Relaxed structures from a DFT study of these cases:
- dicarbonyl(methylcyclopentadienyl)(nitrosyl)molybdenum adsorbed on a full inhibitor layer of bis(dimethylamino)dimethylsilane (bound by SiMe2(NMe2)2 → SiC6H17N2* + ½ H2; 2.0 per nm²) on bare Mo(110)
- the reaction Mo(MeCp)(CO)2(NO) → O* + C8H7MoNO2* (Mo(MeCp)(CO)2(NO) = dicarbonyl(methylcyclopentadienyl)(nitrosyl)molybdenum) at a full inhibitor layer of bis(dimethylamino)dimethylsilane (bound by SiMe2(NMe2)2 → SiC6H17N2* + ½ H2; 2.0 per nm²) on bare Mo(110)
- the reaction [C6H17N2Si]* + Mo(MeCp)(CO)2(NO) → [C6H17N2Si]Mo(MeCp)(CO)(NO)* + CO (Mo(MeCp)(CO)2(NO) = dicarbonyl(methylcyclopentadienyl)(nitrosyl)molybdenum) at a full inhibitor layer of bis(dimethylamino)dimethylsilane (bound by SiMe2(NMe2)2 → SiC6H17N2* + ½ H2; 2.0 per nm²) on bare Mo(110)
- dicarbonyl(methylcyclopentadienyl)(nitrosyl)molybdenum adsorbed on a full inhibitor layer of bis(dimethylamino)dimethylsilane (bound by SiMe2(NMe2)2 → SiC6H17N2* + ½ H2; 2.0 per nm²), less one molecule per cell, on bare Mo(110)
- the reaction Mo(MeCp)(CO)2(NO) → O* + C8H7MoNO2* (Mo(MeCp)(CO)2(NO) = dicarbonyl(methylcyclopentadienyl)(nitrosyl)molybdenum) at a full inhibitor layer of bis(dimethylamino)dimethylsilane (bound by SiMe2(NMe2)2 → SiC6H17N2* + ½ H2; 2.0 per nm²), less one molecule per cell, on bare Mo(110)

They can include metastable forms and reference structures, such as a clean host or a free molecule. Learned potentials proposed many of the starting structures, and made any amorphous part.

A slab (C26H58Mo89N7O3Si3), relaxed in r2SCAN+rVV10 with the first 44 atoms held:
186
Lattice="12.9631 0 0 -6.1003 11.8623 0 0 0 32.5" pbc="T T F"
Mo 6.482 0 6
Mo 9.15 0.539 6
Mo 11.819 1.078 6
Mo 1.525 1.618 6
Mo 4.194 2.157 6
Mo 6.863 2.696 6
Mo 9.532 3.235 6
Mo -0.762 3.774 6
Mo 1.906 4.314 6
Mo 4.575 4.853 6
Mo 7.244 5.392 6
Mo -3.05 5.931 6
Mo -0.381 6.47 6
Mo 2.288 7.01 6
Mo 4.957 7.549 6
Mo 7.625 8.088 6
Mo -2.669 8.627 6
Mo 0 9.166 6
Mo 2.669 9.706 6
Mo 5.338 10.245 6
Mo -4.957 10.784 6
Mo -2.288 11.323 6
Mo 0 0 8.223
Mo 2.669 0.539 8.223
Mo 5.338 1.078 8.223
Mo 8.007 1.618 8.223
Mo 10.676 2.157 8.223
Mo 0.381 2.696 8.223
Mo 3.05 3.235 8.223
Mo 5.719 3.774 8.223
Mo 8.388 4.314 8.223
Mo -1.906 4.853 8.223
Mo 0.763 5.392 8.223
Mo 3.431 5.931 8.223
Mo 6.1 6.47 8.223
Mo 8.769 7.01 8.223
Mo -1.525 7.549 8.223
Mo 1.144 8.088 8.223
Mo 3.813 8.627 8.223
Mo 6.482 9.166 8.223
Mo -3.813 9.706 8.223
Mo -1.144 10.245 8.223
Mo 1.525 10.784 8.223
Mo 4.194 11.323 8.223
Mo 6.872 2.688 10.429
Mo -0.38 6.458 10.444
Mo 2.262 7.024 10.421
Mo 5.36 10.236 10.44
Mo -4.974 10.794 10.438
Mo 6.481 0.004 10.46
Mo 9.165 0.545 10.477
Mo 11.812 1.074 10.467
Mo 1.544 1.626 10.466
Mo 4.201 2.156 10.457
Mo 9.518 3.232 10.476
Mo -0.788 3.759 10.462
Mo 1.91 4.32 10.469
Mo 4.559 4.85 10.454
Mo 7.254 5.406 10.478
Mo -3.044 5.941 10.476
Mo 4.942 7.542 10.471
Mo 7.631 8.094 10.478
Mo -2.677 8.618 10.482
Mo -0.006 9.166 10.459
Mo 2.672 9.717 10.46
Mo -2.29 11.312 10.462
Mo 5.651 3.799 12.538
Mo 0.808 5.375 12.543
Mo 2.682 0.562 12.563
Mo 5.33 1.09 12.583
Mo 7.976 1.65 12.631
Mo 0.367 2.694 12.558
Mo 8.408 4.346 12.588
Mo -1.93 4.831 12.586
Mo 3.459 5.905 12.624
Mo 6.111 6.515 12.632
Mo -1.488 7.506 12.641
Mo 1.173 8.06 12.56
Mo 3.814 8.604 12.569
Mo 6.483 9.178 12.575
Mo -3.758 9.706 12.637
Mo -1.149 10.296 12.633
Mo 1.543 10.721 12.629
Mo 4.151 11.328 12.62
Mo 6.856 11.849 12.582
Mo 10.71 2.117 12.746
Mo 2.997 3.185 12.743
Mo 8.713 7.044 12.763
C 4.917 5.318 14.33
H 5.547 4.349 14.431
C -2.647 10.029 14.618
C 3.086 10.956 14.601
H -1.549 10.292 14.708
H 1.991 10.688 14.704
H 5.628 6.082 14.752
H 0.797 2.92 14.889
H 8.739 3.628 14.927
H -2.245 5.506 14.929
N 7.919 1.688 15.021
N -1.369 7.427 15.02
H 5.672 11.514 15.048
H -0.084 1.038 15.069
H 5.836 1.625 15.057
H 0.737 7.413 15.129
H 7.738 9.515 15.086
H 3.571 10.126 15.127
N 10.826 1.567 15.196
N 2.812 3.401 15.218
H 1.126 4.656 15.176
H -0.497 5.54 15.198
N 8.66 7.585 15.218
H 6.616 8.154 15.245
H -3.117 10.857 15.163
H 6.587 0.049 15.337
H 7.004 3.553 15.253
H 3.747 7.603 15.269
H 0.015 9.025 15.317
H 2.459 1.343 15.433
C 11.948 0.639 15.493
Si 9.308 0.677 15.531
C 7.96 3.084 15.477
C 1.391 3.643 15.471
C -1.435 6.028 15.457
Si -2.755 8.439 15.533
C 6.67 1.112 15.559
C -0.105 7.971 15.569
C 7.585 8.547 15.578
H 4.137 1.807 15.689
Si 3.838 4.793 15.743
H -0.959 3.205 15.768
H 9.084 5.589 15.822
H 7.384 6.028 15.812
C 3.112 2.108 15.866
H 10.29 3.499 15.918
C 8.389 6.39 16.042
C 11.06 2.751 16.053
C 3.377 7.419 16.284
N 2.861 6.066 16.399
H 1.133 3.489 16.53
H -1.588 5.93 16.545
H 2.585 8.152 16.483
H 12.086 0.52 16.577
H 6.585 1.276 16.643
H 8.144 3.168 16.56
H -0.065 7.842 16.66
H 7.545 8.699 16.666
H 2.922 2.149 16.945
H 5.534 3.313 16.911
H 4.187 7.616 16.998
H 11.109 2.47 17.114
H 8.434 6.626 17.116
O 5.096 9.793 17.127
C 4.913 4.172 17.159
C 9.165 0.513 17.4
C -2.605 8.603 17.404
H 5.582 4.985 17.463
O -3.991 11.613 17.55
C 2.276 5.859 17.715
H -1.832 9.333 17.656
H 2.359 11.58 17.654
H 1.385 6.486 17.837
H -3.535 8.969 17.842
H 10.119 0.252 17.859
H 8.821 1.431 17.884
H 1.974 4.822 17.862
H -2.351 7.661 17.899
H 4.315 3.899 18.034
C 5.729 10.146 18.031
C -4.802 11.27 18.302
H 2.976 6.119 18.526
H 5.521 7.273 19.076
H 8.178 7.895 19.541
Mo 6.807 10.656 19.582
N 12.171 0.463 19.72
O 11.695 1.538 19.823
C 5.306 7.575 20.102
H 4.305 8.008 20.122
C 7.706 8.559 20.25
C 6.328 8.539 20.609
H 5.295 6.672 20.718
C -4.609 9.577 21.01
H -3.561 9.83 20.966
C 6.132 9.543 21.594
C 7.382 10.179 21.845
H 5.192 9.78 22.068
H -5.409 10.988 22.539

A slab (C26H58Mo89N7O3Si3), relaxed in r2SCAN+rVV10 with the first 44 atoms held:
186
Lattice="12.9631 0 0 -6.1003 11.8623 0 0 0 32.5" pbc="T T F"
Mo 6.482 0 6
Mo 9.15 0.539 6
Mo 11.819 1.078 6
Mo 1.525 1.618 6
Mo 4.194 2.157 6
Mo 6.863 2.696 6
Mo 9.532 3.235 6
Mo -0.762 3.774 6
Mo 1.906 4.314 6
Mo 4.575 4.853 6
Mo 7.244 5.392 6
Mo -3.05 5.931 6
Mo -0.381 6.47 6
Mo 2.288 7.01 6
Mo 4.957 7.549 6
Mo 7.625 8.088 6
Mo -2.669 8.627 6
Mo 0 9.166 6
Mo 2.669 9.706 6
Mo 5.338 10.245 6
Mo -4.957 10.784 6
Mo -2.288 11.323 6
Mo 0 0 8.223
Mo 2.669 0.539 8.223
Mo 5.338 1.078 8.223
Mo 8.007 1.618 8.223
Mo 10.676 2.157 8.223
Mo 0.381 2.696 8.223
Mo 3.05 3.235 8.223
Mo 5.719 3.774 8.223
Mo 8.388 4.314 8.223
Mo -1.906 4.853 8.223
Mo 0.763 5.392 8.223
Mo 3.431 5.931 8.223
Mo 6.1 6.47 8.223
Mo 8.769 7.01 8.223
Mo -1.525 7.549 8.223
Mo 1.144 8.088 8.223
Mo 3.813 8.627 8.223
Mo 6.482 9.166 8.223
Mo -3.813 9.706 8.223
Mo -1.144 10.245 8.223
Mo 1.525 10.784 8.223
Mo 4.194 11.323 8.223
Mo 6.872 2.687 10.43
Mo -0.379 6.455 10.448
Mo 2.261 7.022 10.423
Mo 5.359 10.238 10.44
Mo -4.972 10.796 10.437
Mo 6.48 0.005 10.458
Mo 9.164 0.545 10.477
Mo 11.813 1.076 10.467
Mo 1.546 1.628 10.467
Mo 4.201 2.157 10.459
Mo 9.517 3.231 10.477
Mo -0.789 3.759 10.464
Mo 1.912 4.319 10.471
Mo 4.56 4.849 10.454
Mo 7.256 5.405 10.475
Mo -3.044 5.942 10.477
Mo 4.941 7.543 10.466
Mo 7.633 8.097 10.472
Mo -2.675 8.617 10.482
Mo -0.008 9.162 10.458
Mo 2.67 9.715 10.457
Mo -2.289 11.313 10.461
Mo 5.652 3.802 12.542
Mo 2.683 0.568 12.569
Mo 5.328 1.096 12.586
Mo 7.97 1.651 12.635
Mo 0.363 2.688 12.559
Mo 8.407 4.345 12.586
Mo -1.933 4.83 12.587
Mo 0.81 5.369 12.554
Mo 3.468 5.913 12.622
Mo 6.121 6.521 12.618
Mo 1.167 8.053 12.56
Mo 3.813 8.606 12.565
Mo 6.486 9.183 12.572
Mo -3.757 9.708 12.629
Mo -1.15 10.296 12.629
Mo 1.538 10.715 12.62
Mo 4.149 11.328 12.61
Mo 6.859 11.853 12.579
Mo -1.492 7.506 12.655
Mo 10.712 2.114 12.758
Mo 2.992 3.193 12.75
Mo 8.712 7.05 12.758
C 4.96 5.345 14.317
H 5.581 4.367 14.424
C -2.649 10.056 14.604
C 3.074 10.918 14.577
H 5.693 6.107 14.71
H -1.544 10.289 14.698
H 1.982 10.635 14.683
H 0.733 3.246 14.915
N 7.89 1.659 15.038
H 8.739 3.588 14.979
H 1.24 4.959 15.027
H -2.319 5.534 14.957
N -1.414 7.438 15.05
H 5.66 11.486 15.009
H 5.798 1.611 15.092
H 7.732 9.569 15.058
H 3.568 10.092 15.105
H -3.102 10.899 15.14
H -0.108 1.011 15.171
N 10.8 1.531 15.198
N 2.79 3.556 15.225
H 0.692 7.404 15.172
N 8.623 7.628 15.223
H 3.859 7.678 15.208
H 6.588 8.216 15.157
H 6.547 0.026 15.324
H 7.01 3.535 15.324
H -0.581 5.529 15.274
C 1.396 3.955 15.433
H -0.014 9.017 15.366
Si 9.28 0.638 15.502
C 11.903 0.587 15.516
H 2.269 1.537 15.464
C 7.96 3.045 15.526
C -1.513 6.041 15.503
Si -2.789 8.477 15.539
C 7.545 8.602 15.538
C 6.638 1.084 15.571
C -0.147 7.964 15.613
H 3.969 1.875 15.767
H 10.395 3.53 15.808
Si 3.914 4.871 15.769
H 9.002 5.625 15.839
H 7.316 6.108 15.848
C 2.963 2.257 15.908
H -0.898 3.023 15.958
C 11.035 2.7 16.076
C 8.332 6.446 16.061
C 3.465 7.572 16.225
H 2.607 8.25 16.316
H 1.115 3.963 16.497
N 3.064 6.203 16.468
H 11.975 0.421 16.6
H 8.158 3.099 16.609
H -1.692 5.96 16.587
H 7.455 8.757 16.622
H 6.563 1.222 16.659
H -0.117 7.828 16.703
H 5.493 3.23 16.885
H 4.234 7.916 16.94
H 2.746 2.336 16.983
H 10.888 2.445 17.133
C 4.959 4.141 17.149
H 8.396 6.69 17.132
O -4.566 11.501 17.133
C 9.163 0.358 17.364
H 5.704 4.887 17.446
C -2.664 8.7 17.405
H -1.848 9.386 17.644
H 2.235 11.541 17.583
H 3.975 11.74 17.725
C 2.476 6.045 17.788
H -3.577 9.152 17.799
H 1.547 6.622 17.868
H -2.487 7.768 17.949
H 9.013 1.268 17.952
H 4.359 3.915 18.034
H 2.227 5.003 17.994
C 1.22 0.271 18.053
H 5.623 10.141 18.467
O -0.212 3.817 18.564
H 3.154 6.39 18.584
N 0.149 2.766 18.972
H 7.09 9.392 19.106
C 6.138 9.848 19.383
Mo 0.641 1.165 19.701
C 2.513 1.732 19.937
H 5.533 9.082 19.875
H 10.616 0.381 19.986
O 3.611 2.057 20.095
C 6.346 11.011 20.299
C 11.55 0.232 20.507
C -5.523 11.187 21.192
H -4.68 10.519 21.287
C 12.085 1.07 21.527
C 0.355 0.515 21.947
H 11.635 1.976 21.901
H 1.001 0.91 22.715

A slab (C18H51Mo88N6Si3), relaxed in r2SCAN+rVV10 with the first 44 atoms held:
166
Lattice="12.9631 0 0 -6.1003 11.8623 0 0 0 27.5" pbc="T T F"
Mo 6.482 0 6
Mo 9.15 0.539 6
Mo 11.819 1.078 6
Mo 1.525 1.618 6
Mo 4.194 2.157 6
Mo 6.863 2.696 6
Mo 9.532 3.235 6
Mo -0.762 3.774 6
Mo 1.906 4.314 6
Mo 4.575 4.853 6
Mo 7.244 5.392 6
Mo -3.05 5.931 6
Mo -0.381 6.47 6
Mo 2.288 7.01 6
Mo 4.957 7.549 6
Mo 7.625 8.088 6
Mo -2.669 8.627 6
Mo 0 9.166 6
Mo 2.669 9.706 6
Mo 5.338 10.245 6
Mo -4.957 10.784 6
Mo -2.288 11.323 6
Mo 0 0 8.223
Mo 2.669 0.539 8.223
Mo 5.338 1.078 8.223
Mo 8.007 1.618 8.223
Mo 10.676 2.157 8.223
Mo 0.381 2.696 8.223
Mo 3.05 3.235 8.223
Mo 5.719 3.774 8.223
Mo 8.388 4.314 8.223
Mo -1.906 4.853 8.223
Mo 0.763 5.392 8.223
Mo 3.431 5.931 8.223
Mo 6.1 6.47 8.223
Mo 8.769 7.01 8.223
Mo -1.525 7.549 8.223
Mo 1.144 8.088 8.223
Mo 3.813 8.627 8.223
Mo 6.482 9.166 8.223
Mo -3.813 9.706 8.223
Mo -1.144 10.245 8.223
Mo 1.525 10.784 8.223
Mo 4.194 11.323 8.223
Mo 6.872 2.686 10.432
Mo -0.378 6.456 10.448
Mo 2.261 7.022 10.424
Mo 5.359 10.237 10.438
Mo -4.972 10.796 10.435
Mo 6.48 0.004 10.461
Mo 9.163 0.545 10.478
Mo 11.813 1.075 10.465
Mo 1.546 1.627 10.464
Mo 4.201 2.158 10.46
Mo 9.517 3.23 10.478
Mo -0.789 3.761 10.461
Mo 1.912 4.32 10.471
Mo 4.561 4.849 10.454
Mo 7.255 5.404 10.475
Mo -3.044 5.944 10.477
Mo 4.941 7.541 10.467
Mo 7.632 8.096 10.472
Mo -2.674 8.618 10.482
Mo -0.007 9.163 10.46
Mo 2.671 9.716 10.458
Mo -2.287 11.313 10.459
Mo 5.654 3.801 12.544
Mo 2.681 0.568 12.566
Mo 5.328 1.096 12.59
Mo 7.975 1.649 12.638
Mo 0.364 2.687 12.556
Mo 8.409 4.346 12.587
Mo -1.931 4.831 12.585
Mo 0.809 5.369 12.555
Mo 3.467 5.91 12.627
Mo 6.12 6.521 12.622
Mo 1.169 8.052 12.56
Mo 3.813 8.605 12.564
Mo 6.484 9.184 12.57
Mo -3.759 9.71 12.628
Mo -1.151 10.3 12.633
Mo 1.54 10.714 12.626
Mo 4.153 11.329 12.614
Mo 6.859 11.853 12.577
Mo 2.988 3.188 12.75
Mo -1.493 7.508 12.656
Mo 10.717 2.115 12.753
Mo 8.711 7.05 12.757
C 4.959 5.336 14.324
H 5.583 4.36 14.426
C -2.667 10.067 14.612
C 3.09 10.924 14.587
H 5.693 6.102 14.707
H -1.564 10.309 14.705
H 1.997 10.642 14.69
H 0.742 3.249 14.958
H 8.751 3.587 14.983
H -2.314 5.548 14.969
H 5.682 11.492 15.045
H -0.092 1.022 15.145
H 5.817 1.611 15.105
N 7.909 1.656 15.053
H 1.247 4.955 15.095
N -1.416 7.454 15.064
H 7.716 9.56 15.063
H 3.584 10.093 15.107
H -3.127 10.913 15.142
N 10.82 1.53 15.237
H 0.688 7.429 15.187
N 8.618 7.628 15.236
H 3.87 7.669 15.197
H 6.581 8.207 15.17
H 6.563 0.026 15.336
H 7.022 3.531 15.322
N 2.794 3.551 15.286
H -0.578 5.549 15.285
H -0.022 9.04 15.368
Si 9.298 0.635 15.525
C 11.936 0.598 15.537
H 2.279 1.532 15.512
C 7.973 3.045 15.533
C 1.402 3.948 15.492
C -1.511 6.058 15.516
Si -2.799 8.485 15.539
C 6.656 1.083 15.585
C -0.154 7.988 15.625
C 7.535 8.596 15.551
H 3.98 1.87 15.807
H 10.39 3.527 15.823
Si 3.926 4.871 15.785
H 9 5.623 15.833
H 7.316 6.105 15.856
C 2.974 2.25 15.96
H -0.896 3.051 15.955
C 11.045 2.711 16.096
C 8.332 6.442 16.068
C 3.478 7.579 16.217
H 2.614 8.252 16.294
N 3.086 6.211 16.483
H 12.046 0.441 16.621
H 8.167 3.107 16.616
H 1.118 3.941 16.558
H -1.694 5.98 16.601
H 7.443 8.749 16.637
H 6.582 1.219 16.674
H -0.125 7.863 16.717
H 5.51 3.235 16.903
H 4.243 7.941 16.925
H 2.768 2.321 17.038
H 8.401 6.677 17.14
H 10.909 2.47 17.16
C 4.985 4.151 17.165
C 9.166 0.353 17.385
H 5.738 4.895 17.447
C -2.681 8.732 17.406
H -1.842 9.391 17.639
H 2.234 11.538 17.592
C 2.501 6.074 17.803
H -3.582 9.216 17.792
H 3.969 11.732 17.769
H 1.574 6.656 17.876
H 9.005 1.262 17.971
H 2.252 5.034 18.021
H -2.541 7.805 17.968
H 4.391 3.941 18.058
H 3.178 6.427 18.596

A slab (C26H58Mo89N7O3Si3), relaxed in r2SCAN+rVV10 with the first 44 atoms held:
186
Lattice="12.9631 0 0 -6.1003 11.8623 0 0 0 32.5" pbc="T T F"
Mo 6.482 0 6
Mo 9.15 0.539 6
Mo 11.819 1.078 6
Mo 1.525 1.618 6
Mo 4.194 2.157 6
Mo 6.863 2.696 6
Mo 9.532 3.235 6
Mo -0.762 3.774 6
Mo 1.906 4.314 6
Mo 4.575 4.853 6
Mo 7.244 5.392 6
Mo -3.05 5.931 6
Mo -0.381 6.47 6
Mo 2.288 7.01 6
Mo 4.957 7.549 6
Mo 7.625 8.088 6
Mo -2.669 8.627 6
Mo 0 9.166 6
Mo 2.669 9.706 6
Mo 5.338 10.245 6
Mo -4.957 10.784 6
Mo -2.288 11.323 6
Mo 0 0 8.223
Mo 2.669 0.539 8.223
Mo 5.338 1.078 8.223
Mo 8.007 1.618 8.223
Mo 10.676 2.157 8.223
Mo 0.381 2.696 8.223
Mo 3.05 3.235 8.223
Mo 5.719 3.774 8.223
Mo 8.388 4.314 8.223
Mo -1.906 4.853 8.223
Mo 0.763 5.392 8.223
Mo 3.431 5.931 8.223
Mo 6.1 6.47 8.223
Mo 8.769 7.01 8.223
Mo -1.525 7.549 8.223
Mo 1.144 8.088 8.223
Mo 3.813 8.627 8.223
Mo 6.482 9.166 8.223
Mo -3.813 9.706 8.223
Mo -1.144 10.245 8.223
Mo 1.525 10.784 8.223
Mo 4.194 11.323 8.223
Mo 1.5 1.623 10.449
Mo 6.862 2.705 10.425
Mo -0.801 3.762 10.434
Mo 2.268 7.019 10.423
Mo 2.662 9.711 10.45
Mo 5.359 10.228 10.421
Mo -4.967 10.791 10.448
Mo 6.467 0 10.473
Mo 9.156 0.546 10.464
Mo 11.812 1.072 10.472
Mo 4.174 2.147 10.484
Mo 9.525 3.228 10.465
Mo 1.908 4.327 10.469
Mo 4.579 4.867 10.453
Mo 7.265 5.401 10.474
Mo -3.044 5.939 10.476
Mo -0.383 6.465 10.45
Mo 4.937 7.532 10.47
Mo 7.633 8.077 10.468
Mo -2.673 8.619 10.493
Mo -0.017 9.164 10.462
Mo -2.29 11.307 10.495
Mo 0.817 5.38 12.511
Mo 5.371 1.163 12.632
Mo 7.983 1.651 12.614
Mo 0.413 2.637 12.617
Mo 3.056 3.276 12.603
Mo 5.643 3.815 12.584
Mo 8.431 4.317 12.585
Mo -1.885 4.767 12.575
Mo 6.124 6.498 12.626
Mo -1.46 7.482 12.62
Mo 1.17 8.101 12.573
Mo 3.809 8.594 12.56
Mo 6.48 9.122 12.576
Mo -3.825 9.621 12.627
Mo 1.514 10.73 12.616
Mo 4.116 11.291 12.589
Mo 6.798 11.747 12.581
Mo 2.619 0.486 12.698
Mo 10.781 2.115 12.71
Mo 3.473 5.923 12.715
Mo 8.733 6.934 12.782
Mo -1.194 10.324 12.752
O 1.95 2.115 13.848
N 4.249 0.223 13.982
C 4.959 5.515 14.492
C 2.962 11.044 14.53
H 5.24 4.413 14.604
H 5.968 6.038 14.61
C -2.623 9.489 14.595
H 1.844 10.905 14.661
H 5.596 11.387 14.725
H 9.014 3.635 14.809
H -1.857 5.139 14.794
H -1.649 9.996 14.817
H -0.051 0.833 14.932
H -0.071 5.321 14.887
N -1.146 7.126 14.94
H -3.476 10.157 14.865
N 8.027 1.792 14.965
H 0.957 7.37 14.957
H 3.35 10.175 15.041
N 10.905 1.49 15.079
H 7.248 3.711 15.072
H 7.733 9.039 15.066
H 5.948 1.916 15.168
N 8.808 7.202 15.228
H 3.573 8.178 15.223
C 11.937 0.451 15.276
C 8.166 3.187 15.35
C -1.03 5.709 15.254
H 0.044 8.866 15.314
H 6.578 0.284 15.37
H 2.916 3.706 15.425
Si 9.339 0.716 15.481
C 0.073 7.788 15.476
C 6.772 1.33 15.589
H -0.7 3.002 15.598
H 6.781 7.67 15.638
Si -2.589 7.962 15.572
C 7.759 8.149 15.699
H 1.283 4.196 15.837
H 7.683 5.522 15.753
Mo -2.595 11.816 15.85
H 9.433 5.292 15.861
H 4.755 9.332 15.9
C 11.316 2.599 15.967
H 10.581 3.394 15.971
C 8.621 5.989 16.031
H -5.161 10.946 16.101
C 2.312 4.156 16.215
C 4.04 8.533 16.154
H 12.047 0.196 16.337
H -1.065 5.505 16.337
Si 4.476 5.831 16.322
H 8.312 3.315 16.434
H 0.204 7.581 16.544
H 1.092 1.738 16.561
N 2.803 5.469 16.576
H 6.79 1.486 16.674
H 7.927 8.434 16.746
C 4.085 1.517 16.755
N 4.715 7.461 16.819
H 3.245 8.981 16.776
C -4.561 11.438 16.853
H 11.463 2.245 16.996
H 5.938 3.927 17.018
H 2.333 3.477 17.073
H 8.58 6.224 17.102
C -1.265 11.208 17.095
C 1.549 0.969 17.165
C 9.277 0.492 17.338
C 5.651 4.887 17.436
C -2.323 7.883 17.434
O 4.475 2.321 17.508
H 6.556 5.463 17.624
H 2.298 11.766 17.614
H 1.102 5.874 17.732
H -1.821 6.942 17.683
H 4.056 11.809 17.693
C 2.195 5.931 17.811
H -1.687 8.693 17.792
H 9.231 1.433 17.892
H 5.938 8.749 17.945
C -3.866 10.808 17.917
O -0.415 10.928 17.852
H 2.463 6.969 18.014
H -3.244 7.9 18.016
H -3.755 9.746 18.043
C 5.251 7.902 18.089
H 5.184 4.67 18.4
C 1.96 1.117 18.542
H 5.791 7.108 18.599
H 2.482 5.319 18.683
H 4.452 8.253 18.761
C -3.695 11.767 18.992
H 2.052 2.058 19.064
H -1.973 11.236 20.14
C -3.036 11.457 20.288
H -3.479 10.58 20.768
H 2.991 0.435 20.978

A slab (C18H51Mo88N6Si3), relaxed in r2SCAN+rVV10 with the first 44 atoms held:
166
Lattice="12.9631 0 0 -6.1003 11.8623 0 0 0 27.5" pbc="T T F"
Mo 6.482 0 6
Mo 9.15 0.539 6
Mo 11.819 1.078 6
Mo 1.525 1.618 6
Mo 4.194 2.157 6
Mo 6.863 2.696 6
Mo 9.532 3.235 6
Mo -0.762 3.774 6
Mo 1.906 4.314 6
Mo 4.575 4.853 6
Mo 7.244 5.392 6
Mo -3.05 5.931 6
Mo -0.381 6.47 6
Mo 2.288 7.01 6
Mo 4.957 7.549 6
Mo 7.625 8.088 6
Mo -2.669 8.627 6
Mo 0 9.166 6
Mo 2.669 9.706 6
Mo 5.338 10.245 6
Mo -4.957 10.784 6
Mo -2.288 11.323 6
Mo 0 0 8.223
Mo 2.669 0.539 8.223
Mo 5.338 1.078 8.223
Mo 8.007 1.618 8.223
Mo 10.676 2.157 8.223
Mo 0.381 2.696 8.223
Mo 3.05 3.235 8.223
Mo 5.719 3.774 8.223
Mo 8.388 4.314 8.223
Mo -1.906 4.853 8.223
Mo 0.763 5.392 8.223
Mo 3.431 5.931 8.223
Mo 6.1 6.47 8.223
Mo 8.769 7.01 8.223
Mo -1.525 7.549 8.223
Mo 1.144 8.088 8.223
Mo 3.813 8.627 8.223
Mo 6.482 9.166 8.223
Mo -3.813 9.706 8.223
Mo -1.144 10.245 8.223
Mo 1.525 10.784 8.223
Mo 4.194 11.323 8.223
Mo 6.868 2.704 10.445
Mo 2.666 9.72 10.446
Mo 5.354 10.238 10.433
Mo -4.975 10.793 10.432
Mo 6.482 0.008 10.462
Mo 9.164 0.549 10.474
Mo 11.814 1.075 10.463
Mo 1.548 1.633 10.467
Mo 4.2 2.155 10.452
Mo 9.523 3.226 10.476
Mo -0.775 3.769 10.478
Mo 1.917 4.32 10.478
Mo 4.579 4.834 10.457
Mo 7.265 5.408 10.459
Mo -3.041 5.938 10.474
Mo -0.388 6.455 10.451
Mo 2.28 7 10.452
Mo 4.944 7.541 10.453
Mo 7.63 8.091 10.465
Mo -2.677 8.613 10.479
Mo -0.002 9.156 10.469
Mo -2.286 11.314 10.459
Mo 5.7 3.799 12.547
Mo 1.14 8.093 12.543
Mo 12.96 0.002 12.559
Mo 2.684 0.557 12.559
Mo 5.352 1.089 12.573
Mo 0.378 2.705 12.567
Mo 8.405 4.35 12.586
Mo -1.922 4.833 12.601
Mo 0.785 5.354 12.618
Mo 6.074 6.457 12.561
Mo 3.814 8.621 12.554
Mo 6.487 9.167 12.572
Mo -3.788 9.712 12.591
Mo -1.165 10.309 12.628
Mo 1.547 10.721 12.622
Mo 4.158 11.322 12.6
Mo 7.989 1.644 12.656
Mo 10.713 2.116 12.742
Mo 3.393 5.96 12.66
Mo 8.711 7.052 12.734
Mo -1.525 7.529 12.672
Mo 3.089 3.215 12.761
C 2.153 5.935 14.578
C -2.805 10.159 14.579
C 3.136 10.886 14.587
H 1.097 5.542 14.675
H -1.7 10.375 14.695
H 2.053 10.575 14.677
H -0.12 0.955 14.935
H 2.108 6.973 14.939
H 6.411 8.141 14.926
H 7.508 9.558 14.851
H 5.827 1.176 14.993
H -2.414 5.648 15.026
N 7.894 1.573 15.065
H 0.848 3.161 15.118
H 8.581 3.57 15.061
H 5.369 5.26 15.137
N -1.57 7.576 15.124
N 8.469 7.666 15.134
H 3.637 10.051 15.101
H -3.264 11.018 15.091
H 5.622 11.46 15.079
N 10.82 1.531 15.177
H 1.668 1.604 15.306
N 2.947 3.25 15.275
H 6.854 3.381 15.299
C 7.328 8.59 15.347
H -0.697 5.697 15.379
Si 9.327 0.61 15.519
C 11.943 0.602 15.456
H 0.501 7.628 15.483
Si -2.995 8.579 15.508
H -0.251 9.215 15.472
H 0.684 11.657 15.485
C 6.699 0.874 15.582
H 3.894 1.415 15.643
C 1.662 2.644 15.639
C 7.825 2.957 15.562
C -1.646 6.185 15.592
H 4.949 2.83 15.737
H -0.991 3.214 15.668
H 7.218 6.073 15.656
C -0.387 8.18 15.783
H 10.253 3.46 15.86
Si 3.057 4.961 15.85
H 8.92 5.715 15.863
C 3.961 2.455 15.975
C 11.049 2.738 15.996
C 8.171 6.488 15.978
C 4.84 5.431 16.081
H 4.904 6.502 16.296
H 7.151 8.773 16.417
H 12.157 0.548 16.533
H 6.519 1.135 16.635
H 1.487 2.673 16.726
H 7.957 3.011 16.655
H -1.847 6.115 16.673
H 0.392 4.783 16.793
H 5.348 4.886 16.879
H -0.473 8.124 16.876
H 8.095 6.767 17.039
H 3.81 2.49 17.067
H 11.136 2.486 17.063
C 9.26 0.377 17.387
N 2.366 5.069 17.446
C -3.019 8.844 17.376
C 0.94 5.082 17.683
H -3.968 9.287 17.688
H -2.233 9.542 17.671
H 2.322 11.593 17.657
H 4.067 11.75 17.75
H 9.149 1.314 17.941
H 0.582 6.08 17.978
H -2.883 7.926 17.953
H 0.666 4.384 18.488
H 4.159 5.395 18.504
C 3.083 5.403 18.659
H 2.803 6.401 19.029
H 2.851 4.685 19.459
